Relaxed structures from a DFT study of Al2O3 (R-3c); corundum-type structure, in tension along [0001]

They can include metastable forms, forms that only their symmetry keeps from distorting, and reference structures, such as a clean host or a free molecule. Many lattices were held, and may come from another functional.

The crystal (Al2O3), relaxed in r2SCAN with its tensile strain held at 1% and its other strains free:
{"group": "R-3c", "cell": {"a": 4.747, "c": 13.116}, "sites": [["Al", "12c", 0, 0, 0.1485], ["O", "18e", 0, 0.3065, 0.75]]}

The crystal (Al2O3), relaxed in r2SCAN with its tensile strain held at 2.5% and its other strains free:
{"group": "R-3c", "cell": {"a": 4.736, "c": 13.31}, "sites": [["Al", "12c", 0, 0, 0.149], ["O", "18e", 0, 0.3069, 0.25]]}

The crystal (Al2O3), relaxed in r2SCAN with its tensile strain held at 5% and its other strains free:
{"group": "R-3c", "cell": {"a": 4.719, "c": 13.635}, "sites": [["Al", "12c", 0, 0, 0.1497], ["O", "18e", 0, 0.3076, 0.75]]}

The crystal (Al2O3), relaxed in r2SCAN with its tensile strain held at 7.5% and its other strains free:
{"group": "R-3c", "cell": {"a": 4.705, "c": 13.96}, "sites": [["Al", "12c", 0, 0, 0.1501], ["O", "18e", 0, 0.3082, 0.25]]}

The crystal (Al2O3), relaxed in r2SCAN with its tensile strain held at 10% and its other strains free:
{"group": "R-3c", "cell": {"a": 4.693, "c": 14.284}, "sites": [["Al", "12c", 0, 0, 0.1503], ["O", "18e", 0, 0.3089, 0.75]]}

The crystal (Al2O3), relaxed in r2SCAN with its tensile strain held at 12.5% and its other strains free:
{"group": "R-3c", "cell": {"a": 4.682, "c": 14.609}, "sites": [["Al", "12c", 0, 0, 0.1504], ["O", "18e", 0, 0.3096, 0.75]]}

The crystal (Al2O3), relaxed in r2SCAN with its tensile strain held at 15% and its other strains free:
{"group": "R-3c", "cell": {"a": 4.68, "c": 14.934}, "sites": [["Al", "12c", 0, 0, 0.1496], ["O", "18e", 0, 0.3102, 0.25]]}

The crystal (Al2O3), relaxed in r2SCAN with its tensile strain held at 17.5% and its other strains free:
{"group": "R-3c", "cell": {"a": 4.68, "c": 15.258}, "sites": [["Al", "12c", 0, 0, 0.1476], ["O", "18e", 0, 0.3114, 0.75]]}

The crystal (Al2O3), relaxed in r2SCAN with its tensile strain held at 22.5% and its other strains free:
{"group": "R-3c", "cell": {"a": 4.707, "c": 15.908}, "sites": [["Al", "12c", 0, 0, 0.1386], ["O", "18e", 0, 0.3154, 0.75]]}

The crystal (Al2O3), relaxed in r2SCAN with its tensile strain held at 21.25% and its other strains free:
{"group": "R-3c", "cell": {"a": 4.692, "c": 15.745}, "sites": [["Al", "12c", 0, 0, 0.1419], ["O", "18e", 0, 0.3141, 0.25]]}

The crystal (Al2O3), relaxed in r2SCAN with its tensile strain held at 20% and its other strains free:
{"group": "R-3c", "cell": {"a": 4.688, "c": 15.583}, "sites": [["Al", "12c", 0, 0, 0.1439], ["O", "18e", 0, 0.3132, 0.25]]}

The crystal (Al2O3), relaxed in PBEsol with its tensile strain held at 1% and its other strains free:
{"group": "R-3c", "cell": {"a": 4.767, "c": 13.146}, "sites": [["Al", "12c", 0, 0, 0.1483], ["O", "18e", 0, 0.3061, 0.75]]}

The crystal (Al2O3), relaxed in PBEsol with its tensile strain held at 2.5% and its other strains free:
{"group": "R-3c", "cell": {"a": 4.755, "c": 13.341}, "sites": [["Al", "12c", 0, 0, 0.1488], ["O", "18e", 0, 0.3065, 0.75]]}

The crystal (Al2O3), relaxed in PBEsol with its tensile strain held at 5% and its other strains free:
{"group": "R-3c", "cell": {"a": 4.737, "c": 13.667}, "sites": [["Al", "12c", 0, 0, 0.1495], ["O", "18e", 0, 0.3071, 0.25]]}

The crystal (Al2O3), relaxed in PBEsol with its tensile strain held at 7.5% and its other strains free:
{"group": "R-3c", "cell": {"a": 4.721, "c": 13.992}, "sites": [["Al", "12c", 0, 0, 0.15], ["O", "18e", 0, 0.3078, 0.75]]}

The crystal (Al2O3), relaxed in PBEsol with its tensile strain held at 10% and its other strains free:
{"group": "R-3c", "cell": {"a": 4.709, "c": 14.318}, "sites": [["Al", "12c", 0, 0, 0.1502], ["O", "18e", 0, 0.3085, 0.75]]}

The crystal (Al2O3), relaxed in PBEsol with its tensile strain held at 12.5% and its other strains free:
{"group": "R-3c", "cell": {"a": 4.697, "c": 14.643}, "sites": [["Al", "12c", 0, 0, 0.1504], ["O", "18e", 0, 0.3091, 0.25]]}

The crystal (Al2O3), relaxed in PBEsol with its tensile strain held at 15% and its other strains free:
{"group": "R-3c", "cell": {"a": 4.694, "c": 14.968}, "sites": [["Al", "12c", 0, 0, 0.1498], ["O", "18e", 0, 0.3097, 0.25]]}

The crystal (Al2O3), relaxed in PBEsol with its tensile strain held at 17.5% and its other strains free:
{"group": "R-3c", "cell": {"a": 4.692, "c": 15.294}, "sites": [["Al", "12c", 0, 0, 0.1481], ["O", "18e", 0, 0.3107, 0.75]]}

The crystal (Al2O3), relaxed in PBEsol with its tensile strain held at 22.5% and its other strains free:
{"group": "R-3c", "cell": {"a": 4.709, "c": 15.945}, "sites": [["Al", "12c", 0, 0, 0.1406], ["O", "18e", 0, 0.3138, 0.25]]}

The crystal (Al2O3), relaxed in PBEsol with its tensile strain held at 20% and its other strains free:
{"group": "R-3c", "cell": {"a": 4.696, "c": 15.619}, "sites": [["Al", "12c", 0, 0, 0.1451], ["O", "18e", 0, 0.3121, 0.75]]}

The crystal (Al2O3), relaxed in PBEsol with its tensile strain held at 21.25% and its other strains free:
{"group": "R-3c", "cell": {"a": 4.704, "c": 15.782}, "sites": [["Al", "12c", 0, 0, 0.1428], ["O", "18e", 0, 0.3131, 0.25]]}

The crystal (Al2O3), relaxed in RPBE with its tensile strain held at 1% and its other strains free:
{"group": "R-3c", "cell": {"a": 4.831, "c": 13.35}, "sites": [["Al", "12c", 0, 0, 0.1482], ["O", "18e", 0, 0.3066, 0.25]]}

The crystal (Al2O3), relaxed in RPBE with its tensile strain held at 2.5% and its other strains free:
{"group": "R-3c", "cell": {"a": 4.819, "c": 13.548}, "sites": [["Al", "12c", 0, 0, 0.1487], ["O", "18e", 0, 0.307, 0.75]]}

The crystal (Al2O3), relaxed in RPBE with its tensile strain held at 5% and its other strains free:
{"group": "R-3c", "cell": {"a": 4.803, "c": 13.878}, "sites": [["Al", "12c", 0, 0, 0.1493], ["O", "18e", 0, 0.3075, 0.75]]}

The crystal (Al2O3), relaxed in RPBE with its tensile strain held at 7.5% and its other strains free:
{"group": "R-3c", "cell": {"a": 4.791, "c": 14.209}, "sites": [["Al", "12c", 0, 0, 0.1496], ["O", "18e", 0, 0.3082, 0.75]]}

The crystal (Al2O3), relaxed in RPBE with its tensile strain held at 10% and its other strains free:
{"group": "R-3c", "cell": {"a": 4.781, "c": 14.539}, "sites": [["Al", "12c", 0, 0, 0.1496], ["O", "18e", 0, 0.3089, 0.75]]}

The crystal (Al2O3), relaxed in RPBE with its tensile strain held at 12.5% and its other strains free:
{"group": "R-3c", "cell": {"a": 4.775, "c": 14.87}, "sites": [["Al", "12c", 0, 0, 0.149], ["O", "18e", 0, 0.3098, 0.75]]}

The crystal (Al2O3), relaxed in RPBE with its tensile strain held at 15% and its other strains free:
{"group": "R-3c", "cell": {"a": 4.772, "c": 15.2}, "sites": [["Al", "12c", 0, 0, 0.1476], ["O", "18e", 0, 0.3109, 0.75]]}

The crystal (Al2O3), relaxed in RPBE with its tensile strain held at 20% and its other strains free:
{"group": "R-3c", "cell": {"a": 4.8, "c": 15.861}, "sites": [["Al", "12c", 0, 0, 0.1387], ["O", "18e", 0, 0.3153, 0.25]]}

The crystal (Al2O3), relaxed in RPBE with its tensile strain held at 18.75% and its other strains free:
{"group": "R-3c", "cell": {"a": 4.783, "c": 15.696}, "sites": [["Al", "12c", 0, 0, 0.1422], ["O", "18e", 0, 0.3136, 0.75]]}

The crystal (Al2O3), relaxed in RPBE with its tensile strain held at 17.5% and its other strains free:
{"group": "R-3c", "cell": {"a": 4.777, "c": 15.53}, "sites": [["Al", "12c", 0, 0, 0.1444], ["O", "18e", 0, 0.3126, 0.25]]}
